Relaxed point defects in YTm2SiNO5 (Cmc21)

Each is one defect in a periodic cell, named by the atoms that it adds and removes. Nearby atoms may have rearranged, and its site needn't be the most stable one. Unless it was free, the lattice is the bulk crystal's, which may come from another functional.

One interstitial Cu atom (CuN8O40Si8Tm16Y8, charge +3), loosely relaxed in r2SCAN:
81
Lattice="-8.676 0 5.2947 -8.676 0 -5.2947 0 -10.9645 0" pbc="T T T"
Y -8.618 -9.812 -5.213
Si -8.827 -3.465 -4.87
O -8.813 -5.021 -4.291
O -10.169 -2.818 -4.177
O -7.17 -10.959 -3.888
O -10.059 -10.923 -3.862
N -8.698 -7.832 -3.903
O -7.634 -2.799 -3.894
Y -13.013 -6.66 -2.616
Y -8.625 -1.146 -2.573
Tm -11.255 -9.829 -2.484
Y -4.336 -6.492 -2.527
Tm -6.071 -9.74 -2.392
Tm -10.36 -4.424 -2.435
Si -13.013 -2.232 -2.366
Si -4.337 -1.909 -2.448
Si -8.721 -7.608 -2.25
Tm -7.044 -4.301 -2.325
O -13.012 -0.634 -1.817
O -5.631 -2.695 -1.747
O -3.044 -2.696 -1.746
O -8.724 -6.042 -1.628
O -4.336 -0.477 -1.616
O -14.272 -2.929 -1.539
O -11.754 -2.929 -1.54
O -10.015 -8.287 -1.422
O -7.433 -8.27 -1.411
N -4.337 -8.57 -1.27
O -14.413 -5.685 -1.166
O -11.612 -5.686 -1.167
N -8.837 -3.118 -1.175
O -10.095 -0.146 -1.228
O -7.283 -0.061 -1.194
O -5.777 -5.522 -1.138
O -2.897 -5.522 -1.137
N -13.013 -9.174 -1
Cu -13.012 -0.021 -0.084
Y -13.012 -4.402 -0.007
Y -8.731 -9.811 0.086
Y -4.337 -4.314 0.111
Tm -15.198 -1.628 0.055
Tm -10.828 -1.629 0.055
Tm -6.948 -6.734 0.244
Tm -1.725 -6.735 0.243
Tm -6.012 -1.158 0.165
Tm -2.661 -1.158 0.166
Tm -15.771 -6.555 0.278
Tm -10.254 -6.554 0.279
Si -4.337 -8.86 0.373
Si -8.523 -3.465 0.426
Si -13.013 -8.609 0.588
O -4.337 -10.417 0.976
O -8.536 -5.02 1.005
O -7.181 -2.816 1.119
N -13.013 -1.818 1.057
O -14.319 -7.907 1.242
O -11.707 -7.908 1.242
O -5.605 -8.197 1.262
O -3.068 -8.197 1.262
N -4.337 -2.295 1.28
O -10.179 -10.961 1.406
O -7.29 -10.923 1.432
O -13.012 -10.047 1.441
N -8.651 -7.831 1.391
O -9.716 -2.799 1.401
O -5.701 -5.442 1.484
O -2.972 -5.442 1.485
O -14.488 -5.196 1.467
O -11.537 -5.196 1.467
Y -8.724 -1.143 2.722
Tm -6.095 -9.828 2.811
Tm -11.277 -9.74 2.903
Tm -6.988 -4.424 2.86
Si -8.628 -7.608 3.045
Tm -10.306 -4.302 2.97
O -8.625 -6.042 3.666
O -9.916 -8.27 3.884
O -7.334 -8.287 3.872
N -8.512 -3.119 4.119
O -10.067 -0.062 4.1
O -7.253 -0.147 4.067

One interstitial Cu atom (CuN8O40Si8Tm16Y8, charge -1), relaxed in r2SCAN:
81
Lattice="-8.676 0 5.2947 -8.676 0 -5.2947 0 -10.9645 0" pbc="T T T"
Y -8.771 -9.805 -5.173
Si -8.738 -3.403 -4.888
O -8.793 -4.927 -4.228
O -7.421 -2.77 -4.06
O -9.989 -2.651 -4.086
O -7.339 -10.884 -3.874
N -8.66 -7.778 -3.9
O -10.186 -10.832 -3.77
Y -13.049 -6.656 -2.556
Y -4.364 -6.649 -2.578
Y -8.628 -1.18 -2.605
Tm -6.136 -9.657 -2.442
Tm -7.076 -4.387 -2.392
Tm -10.403 -4.295 -2.41
Si -13.089 -2.138 -2.325
Tm -11.418 -9.835 -2.193
Si -8.741 -7.579 -2.248
Si -4.347 -2.144 -2.233
O -13.223 -0.593 -1.756
O -8.749 -6.028 -1.62
O -14.34 -2.876 -1.484
O -5.658 -2.877 -1.518
O -3.068 -2.901 -1.489
O -11.789 -2.789 -1.482
O -10.032 -8.256 -1.442
O -7.48 -8.246 -1.375
O -4.31 -0.687 -1.434
N -4.363 -8.69 -1.268
N -13.225 -8.506 -1.256
O -14.464 -5.564 -1.166
O -5.828 -5.63 -1.166
O -2.926 -5.63 -1.161
O -11.635 -5.549 -1.158
N -8.726 -3.191 -1.248
O -9.904 -0.219 -1.242
O -7.216 -0.087 -1.2
O -11.735 -10.127 -0.04
Y -8.7 -9.852 0.094
Y -4.376 -4.365 0.071
Y -13.051 -4.318 0.072
Tm -14.946 -1.32 0.088
Tm -11.096 -1.273 0.119
Tm -15.59 -6.77 0.22
Tm -6.008 -1.148 0.218
Tm -10.427 -6.669 0.254
Tm -7.049 -6.682 0.273
Tm -1.697 -6.658 0.293
Tm -2.711 -1.122 0.271
Si -12.943 -8.965 0.388
Si -4.361 -8.858 0.395
Si -8.653 -3.407 0.402
O -4.383 -10.396 1.047
O -8.642 -4.957 1.035
O -5.671 -8.168 1.196
O -14.292 -8.113 1.247
O -3.093 -8.145 1.226
O -7.369 -2.706 1.2
O -11.793 -8.036 1.298
O -9.928 -2.761 1.27
N -4.364 -2.364 1.325
N -8.756 -7.81 1.394
N -13.006 -2.082 1.358
Cu -13.125 -0.086 1.396
O -9.997 -10.96 1.544
O -7.25 -10.884 1.46
O -5.791 -5.404 1.476
O -2.946 -5.367 1.478
O -14.463 -5.346 1.467
O -11.617 -5.307 1.476
Y -8.679 -1.18 2.74
Tm -6.043 -9.777 2.897
Tm -11.272 -9.702 2.878
Tm -10.345 -4.358 2.921
Tm -7.041 -4.362 2.883
Si -8.724 -7.592 3.045
O -8.701 -6.035 3.655
O -7.468 -8.3 3.862
O -10.008 -8.242 3.904
N -8.664 -3.183 4.056
O -10.139 -0.091 4.145
O -7.352 -0.071 4.1

One interstitial Cu atom (CuN8O40Si8Tm16Y8, charge -3), loosely relaxed in r2SCAN:
81
Lattice="-8.676 0 5.2947 -8.676 0 -5.2947 0 -10.9645 0" pbc="T T T"
Y -8.794 -9.775 -5.186
O -8.635 -4.935 -4.079
O -9.982 -2.672 -4.023
O -7.4 -10.847 -3.907
N -8.698 -7.768 -3.88
O -10.213 -10.836 -3.783
O -7.263 -2.632 -3.657
Y -13.043 -6.657 -2.573
Y -4.414 -6.673 -2.598
Y -8.625 -1.222 -2.64
Tm -6.192 -9.655 -2.517
Tm -10.349 -4.311 -2.359
Tm -7.075 -4.294 -2.411
Si -13.01 -2.127 -2.351
Si -4.332 -2.12 -2.268
Tm -11.421 -9.856 -2.203
Si -8.773 -7.577 -2.229
O -13.145 -0.566 -1.867
O -3.028 -2.875 -1.564
O -8.807 -6.054 -1.535
O -14.222 -2.899 -1.506
O -11.713 -2.761 -1.492
O -4.248 -0.664 -1.469
O -10.047 -8.285 -1.422
O -7.495 -8.239 -1.379
O -5.57 -2.863 -1.44
N -4.426 -8.706 -1.305
N -13.204 -8.512 -1.29
O -3.038 -5.749 -1.215
O -14.455 -5.571 -1.159
O -5.836 -5.625 -1.168
N -8.734 -3.199 -1.169
O -9.885 -0.204 -1.228
O -7.184 -0.085 -1.21
O -11.638 -5.556 -1.14
O -11.772 -10.159 -0.056
Y -4.321 -4.375 0.038
Y -8.67 -9.849 0.081
Y -13.022 -4.314 0.088
Si -0.614 -3.754 0.147
Tm -15.219 -1.589 0.06
Tm -11.075 -1.264 0.138
Tm -1.671 -6.521 0.24
Tm -5.957 -1.127 0.205
Tm -15.651 -6.673 0.257
Tm -10.447 -6.699 0.27
Tm -7.051 -6.638 0.266
Tm -2.678 -1.155 0.263
Si -12.981 -8.982 0.36
Si -4.387 -8.843 0.361
Si -8.635 -3.392 0.468
O -4.408 -10.389 0.99
O -8.599 -4.931 1.117
O -5.694 -8.158 1.182
O -14.34 -8.088 1.189
O -3.119 -8.123 1.171
O -7.341 -2.671 1.232
Cu -13.268 -0.13 1.235
O -11.826 -8.072 1.286
O -9.903 -2.738 1.338
N -4.326 -2.373 1.3
N -13.014 -2.085 1.317
N -8.748 -7.79 1.388
O -9.99 -10.919 1.539
O -7.235 -10.874 1.451
O -5.761 -5.382 1.471
O -2.929 -5.372 1.524
O -14.432 -5.321 1.465
O -11.594 -5.321 1.491
Y -8.664 -1.158 2.74
Tm -11.352 -9.76 2.877
Tm -6.031 -9.796 2.918
Tm -6.998 -4.321 2.896
Si -8.723 -7.607 3.042
Tm -10.328 -4.39 2.992
O -8.671 -6.046 3.679
O -7.468 -8.296 3.874
O -10.025 -8.249 3.863
O -10.143 -0.088 4.136
O -7.349 -0.056 4.095
N -8.351 -2.998 4.206

One interstitial Cu atom (CuN8O40Si8Tm16Y8, charge -2, atomic moments summing to 0.8 μB), loosely relaxed in r2SCAN:
81
Lattice="-8.676 0 5.2947 -8.676 0 -5.2947 0 -10.9645 0" pbc="T T T"
Y -8.786 -9.807 -5.173
Si -8.739 -3.401 -4.885
O -8.805 -4.927 -4.225
O -9.993 -2.649 -4.084
O -7.428 -2.783 -4.048
O -7.397 -10.892 -3.862
N -8.657 -7.769 -3.911
O -10.201 -10.829 -3.773
Y -4.365 -6.67 -2.576
Y -13.052 -6.641 -2.565
Y -8.645 -1.19 -2.606
Tm -6.082 -9.708 -2.456
Tm -7.075 -4.391 -2.397
Tm -10.41 -4.29 -2.406
Si -8.715 -7.587 -2.257
Si -13.081 -2.138 -2.321
Tm -11.419 -9.828 -2.201
Si -4.363 -2.132 -2.223
O -13.194 -0.584 -1.79
O -8.733 -6.039 -1.621
O -10.003 -8.269 -1.453
O -14.345 -2.86 -1.488
O -5.664 -2.91 -1.511
O -3.072 -2.903 -1.499
O -11.787 -2.782 -1.463
O -7.451 -8.256 -1.395
N -4.347 -8.689 -1.261
N -13.206 -8.47 -1.264
O -4.369 -0.746 -1.305
O -5.828 -5.644 -1.169
O -2.923 -5.629 -1.166
O -14.464 -5.55 -1.165
O -11.634 -5.541 -1.161
N -8.724 -3.209 -1.247
O -9.905 -0.233 -1.237
O -7.213 -0.11 -1.201
O -11.698 -10.093 -0.063
Y -8.673 -9.855 0.073
Y -4.378 -4.367 0.057
Y -13.057 -4.296 0.087
Tm -14.948 -1.283 0.101
Tm -15.575 -6.782 0.214
Tm -10.459 -6.704 0.243
Tm -11.117 -1.234 0.158
Tm -6.007 -1.16 0.233
Tm -7.057 -6.682 0.267
Tm -1.691 -6.65 0.292
Tm -2.728 -1.12 0.268
Si -12.978 -9.004 0.375
Si -4.354 -8.848 0.399
Si -8.665 -3.408 0.404
O -8.647 -4.952 1.044
O -4.37 -10.375 1.072
O -5.668 -8.155 1.195
O -3.087 -8.128 1.231
O -7.386 -2.702 1.207
O -14.306 -8.117 1.269
O -11.818 -8.037 1.291
O -9.939 -2.755 1.266
N -4.359 -2.388 1.333
N -8.767 -7.803 1.392
N -13.054 -2.106 1.368
Cu -13.117 -0.072 1.356
O -9.931 -10.938 1.527
O -7.222 -10.869 1.465
O -14.462 -5.355 1.465
O -5.805 -5.396 1.469
O -2.947 -5.357 1.474
O -11.62 -5.316 1.471
Y -8.664 -1.176 2.743
Tm -11.248 -9.715 2.824
Tm -6.025 -9.777 2.922
Tm -10.351 -4.356 2.911
Tm -7.042 -4.353 2.884
Si -8.723 -7.583 3.045
O -8.692 -6.023 3.649
O -7.457 -8.289 3.85
O -9.995 -8.22 3.919
N -8.675 -3.191 4.058
O -10.146 -0.106 4.134
O -7.366 -0.054 4.097

One interstitial Cu atom (CuN8O40Si8Tm16Y8, charge +2, atomic moments summing to 0.9 μB), loosely relaxed in r2SCAN:
81
Lattice="-8.676 0 5.2947 -8.676 0 -5.2947 0 -10.9645 0" pbc="T T T"
Y -8.634 -9.82 -5.216
Si -8.809 -3.457 -4.855
O -8.806 -5.013 -4.28
O -10.137 -2.786 -4.15
O -7.195 -10.962 -3.886
O -10.076 -10.916 -3.862
N -8.691 -7.832 -3.901
O -7.607 -2.796 -3.886
Y -13.012 -6.693 -2.565
Y -8.652 -1.143 -2.572
Tm -11.28 -9.814 -2.477
Y -4.337 -6.506 -2.541
Tm -6.046 -9.753 -2.418
Tm -10.37 -4.409 -2.433
Si -13.013 -2.204 -2.395
Si -4.337 -1.985 -2.426
Tm -7.045 -4.32 -2.318
Si -8.708 -7.61 -2.247
O -13.013 -0.6 -1.896
O -5.631 -2.74 -1.676
O -3.042 -2.74 -1.676
O -8.711 -6.043 -1.626
O -14.276 -2.889 -1.552
O -11.75 -2.889 -1.552
O -4.336 -0.521 -1.635
O -9.998 -8.291 -1.423
O -7.417 -8.278 -1.419
N -4.337 -8.58 -1.282
O -14.411 -5.648 -1.154
O -11.614 -5.648 -1.154
N -8.827 -3.121 -1.167
O -10.115 -0.144 -1.216
O -7.277 -0.074 -1.205
N -13.012 -8.961 -1.101
O -5.779 -5.549 -1.139
O -2.894 -5.55 -1.139
Cu -13.013 -0.011 -0.144
Y -13.012 -4.358 0.027
Y -8.715 -9.819 0.076
Y -4.336 -4.331 0.101
Tm -15.148 -1.612 0.099
Tm -10.879 -1.613 0.099
Tm -5.993 -1.163 0.159
Tm -2.68 -1.163 0.159
Tm -6.95 -6.733 0.254
Tm -1.724 -6.733 0.255
Tm -15.762 -6.556 0.274
Tm -10.264 -6.557 0.273
Si -4.337 -8.864 0.358
Si -8.54 -3.457 0.44
Si -13.012 -8.594 0.535
O -4.337 -10.424 0.943
O -8.544 -5.013 1.015
O -7.213 -2.786 1.144
N -13.013 -1.966 1.115
O -5.607 -8.202 1.24
O -3.066 -8.202 1.24
O -14.321 -7.907 1.238
O -11.705 -7.907 1.238
N -4.337 -2.329 1.254
O -10.153 -10.962 1.409
O -7.274 -10.915 1.433
O -13.013 -10.025 1.404
N -8.658 -7.832 1.394
O -9.743 -2.796 1.408
O -5.699 -5.454 1.495
O -2.974 -5.455 1.495
O -14.488 -5.202 1.473
O -11.536 -5.203 1.473
Y -8.696 -1.145 2.723
Tm -6.068 -9.813 2.818
Tm -11.304 -9.753 2.877
Tm -6.979 -4.408 2.862
Si -8.641 -7.61 3.048
Tm -10.304 -4.32 2.977
O -8.638 -6.043 3.67
O -9.931 -8.279 3.877
O -7.351 -8.292 3.872
N -8.522 -3.121 4.128
O -10.072 -0.074 4.089
O -7.234 -0.144 4.078

One interstitial Cu atom (CuN16O80Si16Tm32Y16, charge +1), relaxed in r2SCAN:
161
Lattice="8.676 0 10.5894 -8.676 0 10.5894 8.676 -10.9645 0" pbc="T T T"
O 5.625 -8.153 1.189
O 1.265 -2.683 1.206
Y 4.336 -6.661 2.682
Y -0.019 -1.155 2.723
Tm 6.017 -9.778 2.875
Tm 1.676 -4.296 2.898
O 3.04 -2.788 3.84
O 7.401 -8.299 3.857
N 4.34 -8.663 4.006
O 5.84 -5.649 4.047
N -0.05 -3.212 3.984
O 2.97 -5.584 4.118
O -1.443 -0.104 4.107
O 1.406 -0.066 4.082
Y 4.509 -4.388 5.216
Y 8.658 -9.799 5.363
Tm 7.033 -6.676 5.529
Tm 1.688 -6.649 5.504
Tm -2.714 -1.133 5.518
Tm 2.718 -0.976 5.463
Si -0.094 -3.323 5.642
Si 4.341 -8.824 5.664
O 4.326 -10.364 6.331
O 13.013 -10.37 6.323
O 8.666 -4.906 6.325
O -0.013 -4.827 6.395
O 1.119 -2.434 6.365
O 3.067 -8.104 6.488
O 5.636 -8.148 6.486
O 11.746 -8.129 6.497
O -1.393 -2.66 6.453
O 7.364 -2.686 6.48
O 10.118 -10.775 6.747
N 8.689 -7.778 6.663
O 5.768 -5.389 6.727
Cu 2.752 -3.322 6.725
N 4.37 -2.26 6.672
O 7.241 -10.851 6.751
O 2.852 -5.294 6.796
Y 4.338 -6.631 8.008
Y -0.007 -1.116 8.007
Tm -1.806 -4.203 8.142
Tm 2.666 -9.814 8.181
Tm 6.015 -9.77 8.167
Tm 11.315 -9.753 8.197
Tm 6.996 -4.313 8.171
Si -0.005 -7.66 8.329
Si 8.673 -7.598 8.319
Si -4.396 -2.096 8.316
Tm 1.435 -4.588 8.4
Si 4.339 -2.127 8.363
O 8.664 -6.056 8.978
O -4.395 -0.555 8.97
O 4.306 -0.594 9.009
O 7.386 -8.288 9.138
O -0.01 -6.141 9.059
O 3.026 -2.866 9.121
O 1.274 -8.347 9.152
O 9.955 -8.282 9.156
O -3.11 -2.769 9.154
O 5.621 -2.824 9.154
N 4.341 -8.653 9.303
N 13.017 -8.662 9.303
N -0.069 -3.187 9.307
N 8.656 -3.19 9.306
O 2.888 -5.691 9.447
O -2.927 -5.56 9.39
O 5.749 -5.586 9.389
O 11.572 -5.583 9.408
O -7.273 -0.122 9.397
O -1.451 -0.092 9.405
O 1.407 -0.1 9.399
O 7.217 -0.128 9.399
Y -0.031 -9.846 10.657
Y 8.66 -9.807 10.673
Y 4.312 -4.353 10.668
Y -4.365 -4.322 10.668
Tm -1.692 -6.655 10.795
Tm 6.996 -6.651 10.819
Tm 10.338 -6.652 10.83
Tm -6.05 -1.194 10.822
Tm 2.638 -1.18 10.816
Tm 5.994 -1.182 10.837
Tm -2.693 -1.144 10.83
Tm 1.692 -6.762 10.889
Si 4.364 -8.848 10.956
Si 13.013 -8.845 10.96
Si 8.654 -3.366 10.965
Si -0.047 -3.338 10.971
O 4.356 -10.387 11.617
O 13.012 -10.382 11.629
O -0.044 -4.882 11.63
O 8.648 -4.907 11.628
O 3.075 -8.176 11.801
O 5.639 -8.153 11.785
O 11.727 -8.15 11.781
O 1.258 -2.665 11.769
O 7.368 -2.671 11.782
O -1.322 -2.648 11.794
N -4.361 -2.292 11.946
N 4.306 -2.315 11.949
O 1.412 -10.864 12.042
O 10.099 -10.859 12.047
N -0.025 -7.803 11.956
N 8.668 -7.776 11.967
O -2.932 -5.379 12.026
O 5.739 -5.387 12.038
O 7.244 -10.851 12.056
O 15.91 -10.874 12.054
O 2.887 -5.402 12.061
O 11.566 -5.378 12.062
Y 4.341 -6.63 13.326
Y -0.006 -1.144 13.309
Tm 2.65 -9.762 13.43
Tm -1.639 -4.33 13.415
Tm 6.965 -4.291 13.449
Tm 6.024 -9.769 13.473
Tm 11.34 -9.798 13.469
Tm 1.679 -4.302 13.469
Si 0 -7.606 13.611
Si 8.686 -7.604 13.625
Si -4.349 -2.123 13.601
Si 4.31 -2.121 13.606
O 0.019 -6.06 14.254
O 8.714 -6.071 14.312
O -4.328 -0.581 14.276
O 4.312 -0.578 14.267
O 1.3 -8.281 14.419
O 7.395 -8.285 14.449
O 9.975 -8.298 14.442
O -3.055 -2.843 14.404
O 3.022 -2.804 14.432
O 5.594 -2.807 14.429
N 4.331 -8.666 14.598
N -0.014 -3.182 14.593
O 2.917 -5.574 14.702
O 5.769 -5.585 14.696
O -1.427 -0.096 14.698
O 1.409 -0.096 14.696
Y 8.677 -9.803 15.961
Y 4.327 -4.32 15.955
Tm 1.691 -6.658 16.113
Tm 6.996 -6.647 16.124
Tm -2.632 -1.172 16.101
Tm 2.624 -1.183 16.11
Si -0.016 -3.367 16.25
Si 4.347 -8.822 16.257
O 5.642 -8.152 17.076
O 1.259 -2.667 17.079
O 7.248 -10.861 17.342
O 10.093 -10.852 17.347
N 8.698 -7.749 17.257
O 2.901 -5.368 17.347
O 5.741 -5.378 17.336
N 4.302 -2.29 17.252
Y 4.323 -6.626 18.607
Y -0.011 -1.162 18.607
Tm 5.998 -9.8 18.759
Tm 1.662 -4.31 18.762
O 7.372 -8.332 19.717
O 3.007 -2.803 19.727

One interstitial Cu atom (CuN16O80Si16Tm32Y16, atomic moments summing to 0.8 μB), relaxed in r2SCAN:
161
Lattice="8.676 0 10.5894 -8.676 0 10.5894 8.676 -10.9645 0" pbc="T T T"
O 5.618 -8.158 1.197
O 1.281 -2.663 1.173
Y 4.332 -6.636 2.701
Y 0.003 -1.147 2.715
Tm 1.68 -4.306 2.846
Tm 6.013 -9.789 2.875
O 7.392 -8.3 3.825
O 3.047 -2.812 3.819
N 4.331 -8.667 3.992
N 0 -3.185 3.989
O 2.902 -5.589 4.074
O 5.762 -5.591 4.075
O -1.423 -0.104 4.102
O 1.436 -0.098 4.098
Y 4.332 -4.336 5.333
Y 8.686 -9.82 5.369
Tm 1.66 -6.657 5.494
Tm 6.995 -6.664 5.495
Tm -2.661 -1.175 5.512
Tm 2.662 -1.178 5.52
Si 4.329 -8.843 5.648
Si 0 -3.361 5.649
O 4.331 -10.383 6.314
O 0.018 -4.898 6.316
O 8.651 -4.901 6.313
O 13.006 -10.476 6.352
O 3.039 -8.153 6.463
O 5.619 -8.154 6.465
O -1.284 -2.666 6.471
O 1.29 -2.673 6.467
O 7.378 -2.675 6.466
O 11.653 -8.311 6.591
N 8.669 -7.783 6.639
N 4.334 -2.323 6.644
O 7.244 -10.862 6.742
O 2.907 -5.382 6.712
O 5.756 -5.383 6.712
O 10.091 -10.89 6.761
Y 4.33 -6.639 7.966
Y -0.011 -1.162 8.005
Tm 2.655 -9.792 8.149
Tm 6.008 -9.793 8.15
Tm 1.676 -4.302 8.123
Tm 6.991 -4.305 8.122
Tm 11.333 -9.834 8.211
Tm -1.668 -4.307 8.175
Si -0.012 -7.623 8.297
Si 8.675 -7.622 8.297
Si -4.342 -2.123 8.308
Si 4.334 -2.122 8.296
O -0.006 -6.081 8.966
O 8.671 -6.08 8.965
O -4.341 -0.583 8.973
O 4.334 -0.594 8.989
O 1.286 -8.298 9.114
O 7.377 -8.297 9.115
O 9.944 -8.321 9.136
O -3.053 -2.816 9.124
O 3.046 -2.813 9.114
O 5.622 -2.814 9.114
N 4.332 -8.67 9.256
N 13.007 -8.67 9.311
O 2.906 -5.591 9.344
O 5.757 -5.592 9.343
N 0.016 -3.188 9.289
N 8.649 -3.187 9.289
O -2.919 -5.605 9.368
O 11.584 -5.603 9.369
O -7.244 -0.104 9.389
O -1.442 -0.103 9.389
O 1.395 -0.138 9.418
O 7.272 -0.138 9.419
Y -4.341 -4.346 10.626
Y 4.333 -4.284 10.552
Y 0.005 -9.819 10.653
Y 8.66 -9.818 10.653
Tm 1.626 -6.631 10.75
Tm 7.039 -6.633 10.748
Tm -1.705 -6.681 10.793
Tm 10.369 -6.678 10.794
Tm -6.016 -1.179 10.806
Tm -2.666 -1.183 10.804
Tm 2.649 -1.18 10.827
Tm 6.019 -1.182 10.828
Si 4.332 -8.845 10.907
Si -0.001 -3.357 10.946
Si 8.668 -3.355 10.946
Si 13.007 -8.848 10.964
O 4.332 -10.364 11.604
O 13.008 -10.388 11.63
O -0.008 -4.901 11.602
O 8.679 -4.898 11.604
O 3.05 -8.12 11.721
O 5.615 -8.12 11.719
O 11.72 -8.158 11.786
O -1.288 -2.667 11.764
O 1.277 -2.665 11.779
O 7.39 -2.665 11.78
N 0.002 -7.777 11.931
N 8.662 -7.776 11.929
O 2.88 -5.312 11.94
O 5.789 -5.312 11.939
N -4.341 -2.299 11.931
N 4.332 -2.308 11.938
O 1.432 -10.859 12.04
O 7.234 -10.859 12.039
O 10.092 -10.857 12.049
O 15.925 -10.857 12.049
O -2.918 -5.385 12.019
O 11.586 -5.383 12.018
Y 4.336 -6.565 12.964
Y -0.013 -1.147 13.304
Tm -1.686 -4.311 13.438
Tm 1.663 -4.298 13.44
Tm 7.008 -4.302 13.441
Tm 2.65 -9.784 13.454
Tm 6.011 -9.788 13.454
Tm 11.326 -9.787 13.465
Si -0.001 -7.605 13.591
Si 8.663 -7.604 13.589
Si -4.34 -2.122 13.589
Si 4.334 -2.131 13.597
O -4.34 -0.58 14.25
O -0.007 -6.067 14.259
O 8.667 -6.064 14.253
O 4.334 -0.591 14.262
O 1.288 -8.296 14.412
O 7.373 -8.297 14.408
O 9.944 -8.299 14.414
O -3.053 -2.814 14.408
O 3.043 -2.818 14.417
O 5.624 -2.819 14.417
N 4.333 -8.74 14.649
O 2.909 -5.606 14.59
O 5.753 -5.606 14.588
N -0.006 -3.186 14.579
O -1.446 -0.098 14.687
O 1.413 -0.106 14.691
Cu 4.311 -6.878 15.416
Y 8.655 -9.82 15.958
Y 4.333 -4.292 15.958
Tm 1.669 -6.672 16.114
Tm 6.976 -6.683 16.112
Tm -2.67 -1.181 16.109
Tm 2.652 -1.176 16.102
Si -0.008 -3.362 16.238
Si 4.333 -8.919 16.351
O 1.275 -2.667 17.061
O 5.688 -8.315 17.183
N 8.666 -7.783 17.228
N 4.334 -2.287 17.24
O 10.096 -10.863 17.331
O 2.834 -5.318 17.32
O 5.827 -5.319 17.32
O 7.249 -10.89 17.352
Y 4.33 -6.641 18.509
Y 0.001 -1.162 18.596
Tm 6.007 -9.836 18.803
Tm 1.66 -4.303 18.768
O 7.396 -8.322 19.726
O 3.046 -2.815 19.715
